Relaxed structures from a DFT study of the reaction Al-N + H2 → Al-H + H-N of one molecule with one Al-N bond in amorphous AlN

They can include metastable forms, forms that only their symmetry keeps from distorting, and reference structures, such as a clean host or a free molecule. Many lattices were held, and may come from another functional. Learned potentials proposed many of the starting structures, and made any amorphous part.

A cell of the film with the gas or its products, at a minimum along the reaction's path (54 Al, 2 H and 54 N atoms), relaxed in r2SCAN+rVV10:
110
Lattice="10.7429 0.1716 0.0752 0.1705 10.4716 0.0191 0.0749 0.0191 10.5014" pbc="T T T"
Al 5.031 0.639 0.112
N 8.493 3.425 0.086
Al 10.492 6.777 0.265
Al 6.94 7.569 0.327
Al 3.665 3.26 0.719
N 5.369 6.696 0.693
N 2.521 7.682 0.739
Al 7.848 0.308 0.848
N 8.44 6.429 0.824
Al 4.261 8.17 1.003
N 10.502 8.617 0.983
Al 2.527 5.928 1.242
N 5.34 3.685 1.436
N 0.652 5.623 1.424
N 7.472 9.07 1.407
N 10.627 2.54 1.592
N 2.218 10.437 1.752
Al 8.81 2.882 1.864
Al 8.993 8.161 1.928
Al 1.436 8.692 1.857
N 5.117 0.67 1.952
Al 0.726 3.931 2.049
N 2.405 3.072 2.11
Al 5.257 5.404 2.115
N 7.713 1.493 2.201
Al 1.318 1.536 2.353
Al 5.935 2.272 2.368
Al 8.214 5.767 2.745
N 4.482 8.68 2.748
N 3.537 5.71 2.833
Al 6.174 9.568 2.775
Al 3.81 10.43 2.856
N 8.974 4.124 3.196
Al 0.377 6.307 3.161
N 9.319 7.107 3.403
N 6.505 5.745 3.543
N 1.546 7.785 3.541
Al 2.775 4.176 3.6
Al 3.47 7.349 3.759
N 0.84 4.581 3.882
H 8.408 3.949 4.046
Al 7.552 1.17 4.06
N 0.867 1.535 4.17
N 6.196 2.497 4.217
N 7.017 9.957 4.341
Al 10.343 3.248 4.6
N 3.735 0.5 4.651
Al 6.5 4.232 4.695
N 9.004 1.835 4.943
N 3.376 3.198 5.023
Al 10.389 0.611 5.053
Al 2.372 1.632 5.215
Al 5.964 6.641 5.227
Al 9.114 7.648 5.165
Al 4.807 2.015 5.266
N 4.497 7.768 5.328
Al 0.969 8.128 5.314
N 10.089 9.299 5.252
H 7.927 4.326 5.527
Al 0.842 5.22 5.681
N 2.513 5.908 5.821
Al 3.991 9.534 5.82
Al 6.817 9.296 6.009
N 5.512 4.97 6.113
N 10.576 6.909 6.137
N 7.444 7.486 6.132
Al 3.637 4.541 6.277
N 10.722 3.847 6.383
N 2.253 8.909 6.452
Al 3.281 7.26 6.712
Al 8.815 1.664 6.751
N 10.495 0.785 7.019
Al 9.672 9.723 7.005
N 2.36 1.384 7.106
N 5.296 2.293 7.205
N 5.301 9.758 7.158
N 7.922 10.491 7.168
Al 1.235 2.841 7.436
Al 6.368 3.901 7.473
Al 1.587 10.337 7.511
Al 6.086 0.751 7.759
N 8.109 2.965 7.825
N 2.801 3.919 7.811
Al 9.631 4.149 7.881
Al 7.353 6.658 7.903
Al 10.289 7.031 7.992
Al 3.641 2.29 8.172
N 8.964 5.79 8.425
N 3.875 7.237 8.5
N 9.677 8.758 8.563
Al 5.082 8.675 8.679
N 6.38 5.202 8.859
Al 7.976 9.572 8.864
N 0.373 3.408 8.994
N 6.872 8.11 9.039
Al 1.838 4.77 9.139
N 0.925 6.5 9.118
N 1.63 9.702 9.285
Al 2.282 7.832 9.417
Al 7.975 2.114 9.469
Al 4.743 5.84 9.622
N 6.721 0.708 9.652
Al 10.596 9.737 9.919
N 3.666 1.746 9.999
Al 8.007 5.091 9.973
N 9.335 0.801 10.094
N 4.476 9.531 10.211
Al 10.306 2.549 10.322
Al 2.697 0.081 10.377
N 3.247 4.895 10.364

A cell of the film after the reaction (54 Al, 2 H and 54 N atoms), relaxed in r2SCAN+rVV10:
110
Lattice="10.7429 0.1716 0.0752 0.1705 10.4716 0.0191 0.0749 0.0191 10.5014" pbc="T T T"
Al 5.036 0.641 0.113
N 8.504 3.425 0.079
Al 10.497 6.776 0.26
Al 6.941 7.566 0.331
Al 3.675 3.263 0.717
N 5.368 6.697 0.696
N 2.522 7.687 0.738
N 8.439 6.422 0.836
Al 7.854 0.305 0.856
Al 4.262 8.174 1.002
N 10.501 8.613 0.985
Al 2.535 5.933 1.239
N 5.349 3.691 1.435
N 0.658 5.623 1.418
N 7.475 9.067 1.411
N 10.646 2.545 1.576
Al 8.835 2.877 1.838
N 2.223 10.44 1.752
Al 8.991 8.141 1.925
Al 1.437 8.696 1.856
N 5.127 0.676 1.955
Al 0.752 3.93 2.035
N 2.421 3.071 2.114
Al 5.26 5.406 2.121
N 7.726 1.5 2.204
Al 1.324 1.537 2.357
Al 5.945 2.28 2.368
N 4.483 8.683 2.747
N 3.537 5.714 2.834
Al 8.211 5.749 2.78
Al 6.176 9.565 2.775
Al 3.815 10.436 2.856
N 8.947 4.085 3.225
Al 0.385 6.311 3.155
N 9.324 7.093 3.407
N 1.546 7.79 3.539
Al 2.776 4.183 3.604
N 6.502 5.745 3.559
Al 3.469 7.356 3.759
H 8.266 3.653 3.857
N 0.829 4.585 3.872
Al 7.55 1.162 4.063
N 0.86 1.546 4.168
N 6.209 2.514 4.22
N 7.013 9.955 4.342
N 3.737 0.508 4.649
Al 10.309 3.271 4.599
Al 6.504 4.249 4.732
N 8.994 1.834 4.951
N 3.375 3.205 5.024
Al 10.388 0.619 5.053
Al 2.369 1.639 5.211
Al 5.955 6.65 5.237
Al 9.114 7.649 5.166
N 10.088 9.303 5.248
Al 4.81 2.026 5.264
N 4.492 7.778 5.328
Al 0.968 8.132 5.312
H 7.886 4.333 5.636
Al 0.835 5.225 5.676
N 2.505 5.916 5.816
Al 3.989 9.543 5.822
Al 6.816 9.298 6.013
N 5.488 4.989 6.125
N 10.575 6.914 6.139
N 7.442 7.49 6.135
Al 3.63 4.55 6.277
N 10.718 3.854 6.381
N 2.251 8.915 6.452
Al 3.278 7.265 6.71
Al 8.814 1.663 6.758
N 10.495 0.786 7.019
Al 9.673 9.723 7.004
N 2.361 1.389 7.103
N 5.303 2.3 7.2
N 5.3 9.764 7.161
N 7.922 10.49 7.17
Al 1.238 2.849 7.43
Al 6.385 3.91 7.461
Al 1.587 10.343 7.512
Al 6.089 0.757 7.759
N 8.116 2.958 7.836
N 2.801 3.924 7.809
Al 9.63 4.151 7.881
Al 7.357 6.66 7.906
Al 10.291 7.034 7.992
Al 3.645 2.297 8.168
N 8.969 5.794 8.432
N 3.876 7.241 8.498
N 9.678 8.76 8.564
Al 5.084 8.678 8.68
N 6.386 5.204 8.858
Al 7.976 9.572 8.866
N 0.378 3.414 8.988
N 6.873 8.111 9.043
Al 1.841 4.774 9.137
N 0.93 6.504 9.116
N 1.631 9.707 9.286
Al 2.285 7.836 9.416
Al 7.98 2.11 9.473
Al 4.748 5.841 9.619
N 6.726 0.706 9.655
Al 10.597 9.735 9.921
N 3.673 1.75 9.997
Al 8.01 5.092 9.977
N 9.34 0.8 10.1
N 4.478 9.534 10.212
Al 10.319 2.545 10.307
Al 2.701 0.086 10.376
N 3.25 4.897 10.363

A cell of the film after the reaction (54 Al, 2 H and 54 N atoms), relaxed in r2SCAN+rVV10:
110
Lattice="10.9752 -0.1282 -0.0879 -0.1298 10.3361 -0.1407 -0.0897 -0.1391 10.4446" pbc="T T T"
Al 2.873 6.768 0.016
Al 9.416 7.31 -0.047
N 5.562 2.48 0.186
N 10.502 3.877 0.246
N 5.996 5.362 0.168
Al 7.09 6.769 0.473
N -0.104 8.343 0.528
Al 0.68 2.556 0.6
N 3.742 8.327 0.693
Al 3.787 2.537 0.845
Al 10.776 10.027 0.936
N 1.611 5.938 1.073
Al 2.566 9.785 1.131
N 6.371 0.206 1.214
N 8.736 6.128 1.222
Al 7.542 9.299 1.19
N 8.42 2.733 1.51
Al 9.378 4.448 1.647
Al 6.723 2.036 1.687
Al 0.668 7.326 1.81
N 3.497 1.007 1.851
Al 5.366 4.928 1.886
N 6.649 7.798 2.019
N 9.094 10.063 2.117
N 3.891 3.74 2.212
Al 4.785 7.897 2.222
N 1.174 9.901 2.424
Al 5.073 0.342 2.558
N 0.477 2.33 2.592
Al 2.763 5.211 2.588
Al 9.425 1.624 2.675
N 4.324 6.235 2.824
Al 7.781 6.548 2.807
Al 1.986 1.234 3.03
N 6.863 4.957 3.239
N 5.884 1.793 3.395
N 9.874 4.629 3.459
N 4.536 9.258 3.472
N 0.53 7.37 3.575
Al 4.334 2.749 3.798
Al 8.806 9.222 3.782
Al 0.449 3.756 3.925
Al 0.623 9.161 3.973
N 1.888 4.925 4.228
N 8.676 7.351 4.183
Al 8.27 4.036 4.312
Al 5.434 5.619 4.295
Al 10.173 6.284 4.287
N 8.645 2.145 4.385
N 2.909 1.431 4.672
Al 6.987 1.325 4.834
Al 5.834 8.838 4.775
N 7.386 9.846 4.846
Al 3.359 9.874 4.856
N 4.743 4.084 5.034
N 10.248 9.91 4.993
Al 1.632 6.929 5.147
N 1.861 8.886 5.321
N 5.928 7.033 5.36
Al 9.947 1.559 5.602
Al 3.107 4.651 5.631
N 0.285 3.036 5.711
Al 7.726 6.744 5.735
N 8.297 4.897 6.014
N -0.031 6.427 6.13
N 4.601 9.323 6.135
Al 1.935 2.122 6.233
N 3.082 6.396 6.302
Al 8.68 9.59 6.277
N 6.157 1.735 6.546
Al 0.752 9.686 6.517
Al 4.598 7.495 6.612
Al 5.038 3.253 6.679
Al -0.031 4.637 6.709
N 3.16 3.26 7.023
N 8.245 7.949 7.058
N 9.221 0.914 7.201
Al 5.295 0.23 7.436
Al 9.988 7.279 7.421
N 1.318 0.931 7.552
Al 7.58 4.462 7.638
Al 7.592 1.479 7.837
Al 2.272 6.158 7.94
N 10.731 8.921 7.853
N 5.759 4.323 7.97
N 1.027 4.712 8.227
Al 10.587 0.458 8.448
N 5.257 7.564 8.412
Al 7.026 8.446 8.464
N 6.785 -0.026 8.585
H 7.698 5.768 8.632
Al 2.568 3.76 8.724
H 9.243 5.592 8.833
N 7.915 3.002 8.88
Al 5.104 5.745 8.943
N 2.21 7.669 8.923
N 4.125 0.132 8.981
N 10.043 6.233 8.993
Al 2.397 0.863 9.133
Al 3.838 8.614 9.232
N 3.379 5.335 9.27
Al 0.781 8.63 9.42
Al 6.284 3.625 9.659
Al 0.308 5.165 9.898
Al 5.669 0.564 10.004
N 2.271 2.524 10.076
N 7.786 8.113 10.092
N 10.255 1.019 10.207
Al 9.091 2.489 10.221
N 1.404 10.136 10.19

A cell of the film with the gas or its products, at a minimum along the reaction's path (54 Al, 2 H and 54 N atoms), relaxed in r2SCAN+rVV10:
110
Lattice="10.7071 0.0089 -0.0502 0.0083 10.5959 -0.0357 -0.0521 -0.0339 10.4276" pbc="T T T"
Al 9.721 8.927 0.015
Al 1.819 9.576 0.026
N 4.422 5.419 0.138
Al 3.61 7.242 0.061
Al 4.593 9.97 0.176
Al 6.018 1.763 0.358
N 0.093 6.03 0.418
N 5.088 8.232 0.381
Al 6.81 8.671 0.499
N 4.081 1.986 0.554
Al 8.906 6.192 0.746
Al 0.516 4.219 0.759
Al 3.598 3.819 0.886
N 6.702 3.382 1.009
Al 8.599 3.251 1.103
N 8.412 8.004 1.143
N 0.516 8.99 1.138
N 3.15 10.014 1.307
N 6.457 10.576 1.267
Al 8.474 0.296 1.449
Al 0.887 7.212 1.637
N 2.789 7.111 1.804
Al 3.22 1.109 2.047
N 8.641 4.892 2.039
Al 4.227 5.962 1.995
N 8.998 1.89 2.255
Al 6.981 4.391 2.627
N 0.572 3.979 2.742
N 3.62 4.376 2.686
N 5.886 5.878 2.746
Al 3.17 8.707 2.681
Al 0.571 10.029 2.75
N 10.384 7.013 3.027
Al 8.92 8.232 2.954
N 9.386 10.037 2.984
Al 5.674 10.432 3.044
N 1.512 1.153 3.091
Al 10.676 2.291 3.22
Al 9.959 5.218 3.272
N 4.467 1.23 3.421
N 4.807 8.83 3.614
Al 8.56 0.929 3.84
Al 2.119 4.319 3.823
Al 5.92 7.324 3.865
N 1.643 8.961 3.878
Al 4.979 4.671 4.104
N 6.613 3.534 4.284
N 6.9 0.387 4.414
N 7.653 7.949 4.388
Al 2.938 1.434 4.497
Al 0.781 7.405 4.481
Al 5.759 1.876 4.72
N 9.565 2.023 4.935
N 2.951 3.185 5.026
N 9.342 5.074 5.045
N 1.613 5.772 4.968
N 4.838 6.271 5.187
Al 8.376 3.528 5.385
Al 4.274 9.137 5.404
Al 8.607 6.771 5.505
Al 1.837 9.566 5.638
Al 7.292 9.572 5.574
N 3.269 0.117 5.784
Al 3.101 6.248 6
N 10.317 7.477 5.954
H 5.632 3.997 6.189
Al 0.14 5.595 6.179
H 5.343 4.688 6.27
N 2.827 8.105 6.27
N 5.78 8.946 6.445
Al 9.792 0.944 6.46
N 5.233 2.03 6.564
Al 5.768 7.06 6.599
Al 3.684 3.219 6.661
N 0.559 10.26 6.704
N 8.549 10.17 6.887
N 7.514 6.569 7.015
Al 10.047 8.909 7.115
N 8.102 3.491 7.27
Al 4.108 0.73 7.352
N 3.162 4.89 7.415
Al 1.258 0.931 7.874
N 10.403 1.914 7.913
N 2.742 2.116 7.925
Al 6.464 2.584 7.881
N 0.261 5.004 7.976
Al 7.359 5.014 7.989
Al 3.168 8.294 8.043
N 4.722 7.144 8.159
Al 9.706 3.55 8.329
Al 5.564 8.835 8.349
Al 1.838 4.046 8.38
N 5.817 4.203 8.603
Al 4.434 5.391 8.629
Al 8.088 7.367 8.645
N 4.084 9.967 8.675
Al 7.85 10.551 8.708
N 9.864 7.986 8.777
N 6.617 1.281 9.116
N 7.177 8.879 9.127
Al 0.456 6.662 9.158
N 2.086 7.798 9.43
N 1.329 0.59 9.742
N 7.764 5.796 9.689
Al 10.309 1.388 9.755
Al 2.626 1.914 9.788
N 9.114 0.052 10.173
N 9.831 3.167 10.224
N 1.997 3.658 10.23
Al 6.25 4.787 10.323

A cell of the film with the gas or its products, at a minimum along the reaction's path (54 Al, 2 H and 54 N atoms), relaxed in r2SCAN+rVV10:
110
Lattice="10.7071 0.0089 -0.0502 0.0083 10.5959 -0.0357 -0.0521 -0.0339 10.4276" pbc="T T T"
Al 9.71 8.932 0.013
Al 1.812 9.571 0.027
N 4.408 5.412 0.145
Al 3.601 7.236 0.059
Al 4.592 9.956 0.173
Al 6.002 1.766 0.338
N 0.085 6.029 0.415
N 5.082 8.217 0.389
Al 6.801 8.663 0.496
N 4.069 1.989 0.56
Al 8.902 6.194 0.742
Al 0.507 4.218 0.757
Al 3.59 3.815 0.901
N 6.696 3.378 1.005
Al 8.594 3.248 1.1
N 8.405 8.004 1.14
N 0.505 8.986 1.135
N 3.149 10.006 1.301
N 6.439 10.58 1.261
Al 8.455 0.297 1.449
Al 0.876 7.209 1.634
N 2.776 7.109 1.804
Al 3.203 1.102 2.042
N 8.638 4.892 2.032
Al 4.213 5.966 1.996
N 8.983 1.89 2.259
Al 6.983 4.391 2.614
N 0.56 3.976 2.73
N 3.62 4.376 2.719
N 5.888 5.888 2.729
Al 3.16 8.705 2.68
Al 0.553 10.021 2.745
N 10.375 7.011 3.025
Al 8.911 8.23 2.951
N 9.368 10.035 2.982
Al 5.653 10.445 3.044
N 1.487 1.129 3.061
Al 10.671 2.285 3.216
Al 9.953 5.216 3.267
N 4.436 1.238 3.429
N 4.797 8.834 3.613
Al 8.546 0.928 3.841
Al 2.091 4.305 3.83
Al 5.916 7.334 3.857
N 1.634 8.961 3.879
Al 5.006 4.719 4.074
N 6.6 3.548 4.275
N 6.879 0.399 4.419
N 7.649 7.946 4.385
Al 2.883 1.394 4.491
Al 0.777 7.402 4.477
Al 5.733 1.895 4.717
N 9.561 2.013 4.934
N 9.342 5.072 5.043
N 1.61 5.774 4.963
N 2.739 3.108 5.057
N 4.828 6.263 5.173
Al 8.406 3.516 5.398
Al 4.268 9.128 5.408
Al 8.607 6.772 5.508
Al 1.832 9.55 5.647
Al 7.283 9.569 5.568
N 3.265 0.101 5.792
H 6.191 4.394 5.993
Al 3.102 6.238 5.99
N 10.316 7.474 5.953
Al 0.144 5.591 6.177
N 2.825 8.091 6.271
N 5.779 8.925 6.435
Al 9.789 0.936 6.461
N 5.185 2.093 6.539
Al 3.596 3.194 6.621
H 5.768 4.58 6.588
Al 5.767 7.032 6.594
N 0.554 10.253 6.707
N 8.54 10.166 6.881
N 7.523 6.577 7.021
Al 10.039 8.905 7.114
N 8.11 3.486 7.28
Al 4.102 0.743 7.354
N 3.169 4.872 7.397
Al 1.251 0.923 7.879
N 10.397 1.905 7.915
N 2.729 2.107 7.938
Al 6.436 2.603 7.858
N 0.263 5.002 7.977
Al 7.359 5.013 7.987
Al 3.165 8.285 8.041
N 4.719 7.13 8.156
Al 9.707 3.543 8.331
Al 5.562 8.826 8.332
Al 1.838 4.043 8.383
N 5.82 4.202 8.627
Al 4.428 5.376 8.627
Al 8.084 7.37 8.645
N 4.084 9.959 8.668
Al 7.832 10.555 8.7
N 9.859 7.99 8.778
N 6.58 1.279 9.081
N 7.166 8.881 9.125
Al 0.45 6.663 9.156
N 2.081 7.794 9.428
N 1.319 0.584 9.748
N 7.76 5.801 9.69
Al 10.3 1.383 9.755
Al 2.613 1.913 9.796
N 9.093 0.057 10.172
N 9.827 3.163 10.224
N 1.992 3.661 10.236
Al 6.246 4.797 10.332

A cell of the film with the gas or its products, at a minimum along the reaction's path (54 Al, 2 H and 54 N atoms), relaxed in r2SCAN+rVV10:
110
Lattice="10.7071 0.0089 -0.0502 0.0083 10.5959 -0.0357 -0.0521 -0.0339 10.4276" pbc="T T T"
Al 9.754 8.951 0.035
Al 3.671 7.226 0.124
Al 1.863 9.584 0.052
N 4.462 5.403 0.184
Al 4.628 9.982 0.228
Al 6.045 1.779 0.346
N 0.12 6.039 0.433
N 5.13 8.247 0.427
Al 6.846 8.689 0.528
N 4.109 1.992 0.574
Al 8.933 6.208 0.749
Al 0.536 4.229 0.76
Al 3.62 3.813 0.937
N 6.726 3.4 0.996
Al 8.625 3.269 1.106
N 8.447 8.018 1.16
N 0.552 8.988 1.153
N 6.456 0.019 1.324
N 3.184 10.019 1.346
Al 8.493 0.323 1.466
Al 0.923 7.213 1.647
N 2.83 7.098 1.863
N 8.652 4.916 2.035
Al 3.231 1.13 2.057
Al 4.241 5.913 2.098
N 9.007 1.916 2.27
Al 7.005 4.394 2.621
N 0.559 3.989 2.731
Al 3.207 8.712 2.716
N 3.631 4.329 2.787
N 5.924 5.902 2.82
Al 0.583 10.015 2.757
N 1.491 1.109 3.039
N 10.417 7.025 3.042
Al 8.954 8.256 2.969
N 9.403 10.059 2.99
Al 5.674 10.489 3.083
Al -0.01 2.28 3.277
Al 9.958 5.236 3.273
N 4.426 1.269 3.493
N 4.837 8.876 3.651
Al 2.052 4.353 3.813
Al 8.581 0.958 3.855
Al 5.978 7.399 3.895
N 1.677 8.972 3.916
N 6.748 3.57 4.319
Al 5.243 4.833 4.306
N 6.915 0.436 4.435
H 3.409 3.098 4.437
N 7.706 7.999 4.415
Al 2.808 1.215 4.501
Al 0.826 7.401 4.487
Al 5.792 1.943 4.755
N 9.618 2.03 4.944
N 2.572 2.959 5.046
N 1.681 5.778 4.99
N 9.401 5.104 5.061
N 4.955 6.425 5.26
Al 8.439 3.549 5.39
H 4.549 4.091 5.493
Al 8.667 6.808 5.519
Al 4.308 9.103 5.459
Al 7.316 9.623 5.604
Al 1.85 9.497 5.715
N 3.275 0.057 5.846
Al 3.188 6.251 6.023
N 10.382 7.5 5.972
Al 0.193 5.615 6.206
N 2.861 8.075 6.333
Al 9.829 0.958 6.474
N 5.82 9.01 6.508
N 5.213 2.054 6.556
Al 3.663 3.239 6.594
Al 5.854 7.123 6.675
N 0.585 10.267 6.734
N 8.583 10.194 6.906
N 7.596 6.62 7.039
Al 10.072 8.925 7.14
N 8.144 3.511 7.271
Al 4.132 0.744 7.372
N 3.168 4.9 7.419
Al 6.465 2.63 7.839
Al 1.288 0.94 7.894
N 10.434 1.923 7.932
N 2.757 2.141 7.931
N 0.292 5.015 7.999
Al 7.414 5.046 7.971
Al 3.212 8.29 8.101
N 4.776 7.171 8.216
Al 9.734 3.559 8.339
Al 1.868 4.048 8.403
Al 5.593 8.884 8.403
N 5.846 4.263 8.536
Al 4.447 5.41 8.621
Al 8.13 7.395 8.677
N 4.101 9.991 8.727
Al 7.868 -0.008 8.755
N 9.907 8.006 8.803
N 6.638 1.325 9.092
Al 0.498 6.675 9.18
N 7.216 8.91 9.159
N 2.136 7.787 9.487
N 7.796 5.809 9.693
N 1.362 0.597 9.762
Al 10.344 1.402 9.773
Al 2.66 1.924 9.796
N 9.138 0.076 10.194
N 9.858 3.18 10.233
N 2.029 3.665 10.257
Al 6.276 4.795 10.291

A cell of the film after the reaction (54 Al, 2 H and 54 N atoms), relaxed in r2SCAN+rVV10:
110
Lattice="10.7071 0.0089 -0.0502 0.0083 10.5959 -0.0357 -0.0521 -0.0339 10.4276" pbc="T T T"
Al 9.762 8.956 0.036
Al 3.724 7.232 0.142
Al 1.874 9.566 0.058
N 4.48 5.402 0.174
Al 4.585 10.09 0.206
Al 6.077 1.776 0.327
N 5.144 8.353 0.285
N 0.138 6.025 0.443
N 4.133 1.923 0.504
Al 6.863 8.756 0.532
Al 3.61 3.775 0.823
Al 0.569 4.213 0.768
Al 8.943 6.214 0.764
N 6.729 3.396 0.994
Al 8.635 3.287 1.123
N 8.446 8.027 1.169
N 0.558 8.981 1.158
N 6.489 0.041 1.341
N 3.183 10.033 1.372
Al 8.509 0.333 1.476
Al 0.944 7.206 1.65
N 2.869 7.105 1.873
Al 3.229 1.172 2.051
N 8.611 4.938 2.056
Al 4.14 5.779 2.147
N 8.992 1.924 2.287
N 3.439 4.18 2.594
Al 6.967 4.374 2.626
N 0.517 3.975 2.735
Al 3.217 8.719 2.731
Al 0.602 10.018 2.755
N 5.823 5.826 2.895
N 1.498 1.122 3.032
N 10.425 7.019 3.039
Al 8.965 8.258 2.975
N 9.418 10.065 2.997
Al 5.678 10.499 3.089
Al 10.685 2.28 3.207
Al 9.951 5.232 3.274
N 4.442 1.309 3.482
N 4.854 8.871 3.664
Al 2.065 4.265 3.801
Al 8.584 0.951 3.871
Al 5.967 7.379 3.912
N 1.684 8.967 3.906
N 6.792 3.57 4.372
N 7.705 7.981 4.415
N 6.913 0.441 4.453
Al 2.842 1.284 4.484
Al 5.396 4.844 4.501
Al 0.848 7.39 4.477
Al 5.789 1.956 4.745
N 9.638 2.021 4.953
N 1.716 5.763 4.963
H 4.221 3.971 5.086
N 9.421 5.1 5.072
N 2.279 2.915 5.184
Al 8.485 3.539 5.414
N 5.01 6.411 5.353
Al 8.685 6.806 5.526
Al 4.337 9.127 5.481
H 1.372 2.735 5.636
Al 7.312 9.621 5.626
Al 1.876 9.514 5.686
N 3.3 0.08 5.806
Al 3.203 6.256 6.018
N 10.406 7.493 5.965
Al 0.221 5.617 6.197
N 2.879 8.085 6.321
Al 9.844 0.941 6.477
N 5.195 2.116 6.531
Al 3.624 3.234 6.532
N 5.824 9.039 6.565
Al 5.887 7.173 6.738
N 0.603 10.257 6.719
N 8.605 10.183 6.902
N 7.625 6.63 7.055
Al 10.097 8.912 7.136
N 8.163 3.512 7.283
Al 4.139 0.756 7.351
N 3.199 4.878 7.384
Al 6.468 2.645 7.83
Al 1.295 0.911 7.894
N 10.453 1.921 7.927
N 2.757 2.12 7.901
N 0.316 5.01 7.987
Al 7.441 5.053 7.982
Al 3.208 8.297 8.097
N 4.762 7.164 8.228
Al 9.753 3.559 8.349
Al 1.882 4.02 8.363
N 5.868 4.273 8.534
Al 5.565 8.851 8.546
Al 4.455 5.401 8.613
Al 7.879 -0.012 8.738
Al 8.16 7.399 8.691
N 4.068 10.017 8.706
N 9.938 8.004 8.808
N 6.638 1.318 9.062
Al 0.524 6.668 9.192
N 7.255 8.913 9.16
N 2.159 7.775 9.501
N 7.816 5.81 9.703
N 1.36 0.571 9.756
Al 10.354 1.401 9.773
Al 2.666 1.881 9.752
N 9.142 0.084 10.198
N 9.865 3.178 10.243
N 2.021 3.619 10.191
Al 6.289 4.799 10.289

A cell of the film after the reaction (54 Al, 2 H and 54 N atoms), relaxed in r2SCAN+rVV10:
110
Lattice="10.7071 0.0089 -0.0502 0.0083 10.5959 -0.0357 -0.0521 -0.0339 10.4276" pbc="T T T"
Al 9.714 8.871 0.007
N 4.397 5.387 0.144
Al 3.555 7.183 0.088
Al 1.808 9.59 0.057
Al 4.614 9.796 0.229
Al 5.86 1.857 0.269
Al 6.848 7.854 0.274
N 0.096 6.033 0.414
N 3.986 2.128 0.614
N 5.093 8.055 0.565
Al 0.476 4.217 0.778
Al 8.964 6.163 0.804
H 6.741 10.364 0.824
N 6.72 3.382 0.997
Al 3.503 3.888 0.963
N 5.871 0.222 1.146
Al 8.604 3.159 1.124
N 8.472 7.951 1.183
N 0.494 8.999 1.163
N 3.136 9.978 1.315
Al 8.922 0.15 1.637
Al 0.89 7.211 1.655
N 2.773 7.081 1.825
N 8.703 4.823 2.045
Al 4.309 6.028 2.005
Al 3.3 1.098 2.057
H 7.574 10.056 2.243
N 9.12 1.844 2.294
Al 7.029 4.385 2.624
N 0.624 3.973 2.748
N 5.981 5.913 2.745
Al 3.254 8.673 2.683
N 3.689 4.451 2.771
Al 0.759 10.017 2.829
Al 8.995 8.281 2.99
Al 5.761 10.479 3.02
N 1.592 1.138 3.103
N 10.421 6.996 3.051
N 9.671 10.023 3.239
Al 0.059 2.268 3.33
Al 10.009 5.197 3.291
N 4.5 1.245 3.476
N 4.885 8.84 3.621
Al 8.614 0.915 3.896
Al 2.152 4.325 3.854
Al 6.018 7.362 3.872
N 1.786 8.918 3.917
Al 5.089 4.729 4.111
N 6.656 3.574 4.317
N 7.73 7.977 4.411
N 6.937 0.437 4.483
Al 2.954 1.407 4.52
Al 0.845 7.402 4.484
Al 5.78 1.917 4.744
N 9.588 2.048 4.982
N 1.664 5.783 4.985
N 2.739 3.112 5.089
N 9.392 5.082 5.057
N 4.923 6.202 5.247
Al 8.41 3.552 5.41
Al 4.331 9.163 5.404
Al 8.683 6.785 5.496
Al 7.353 9.588 5.584
Al 1.908 9.548 5.681
N 3.326 0.118 5.843
Al 3.154 6.244 6.005
N 10.384 7.482 5.967
Al 0.194 5.594 6.182
N 2.91 8.094 6.298
N 5.847 8.922 6.419
Al 9.821 0.932 6.474
N 5.2 2.154 6.547
Al 3.611 3.225 6.639
Al 5.816 7.032 6.618
N 0.611 10.267 6.712
N 8.583 10.152 6.944
N 7.585 6.576 7.01
Al 10.11 8.922 7.109
N 8.132 3.551 7.302
Al 4.144 0.783 7.414
N 3.174 4.902 7.421
Al 6.472 2.643 7.83
Al 1.286 0.941 7.894
N 10.413 1.897 7.929
N 2.754 2.135 7.981
N 0.269 5.01 7.982
Al 7.374 5.064 8.018
Al 3.219 8.285 8.072
N 4.793 7.16 8.193
Al 9.735 3.536 8.319
Al 5.61 8.893 8.263
Al 1.849 4.074 8.402
Al 8.154 7.443 8.538
N 5.845 4.25 8.58
Al 4.447 5.408 8.617
N 4.125 9.933 8.707
N 9.906 7.989 8.765
Al 7.833 10.563 8.778
N 6.585 1.315 9.053
Al 0.481 6.65 9.155
N 7.16 8.85 9.171
N 2.096 7.786 9.432
N 1.322 0.6 9.766
Al 10.299 1.378 9.757
Al 2.575 1.97 9.846
N 7.601 6.021 9.805
N 9.112 0.028 10.232
N 9.802 3.164 10.217
N 1.942 3.722 10.241
Al 6.2 4.766 10.34
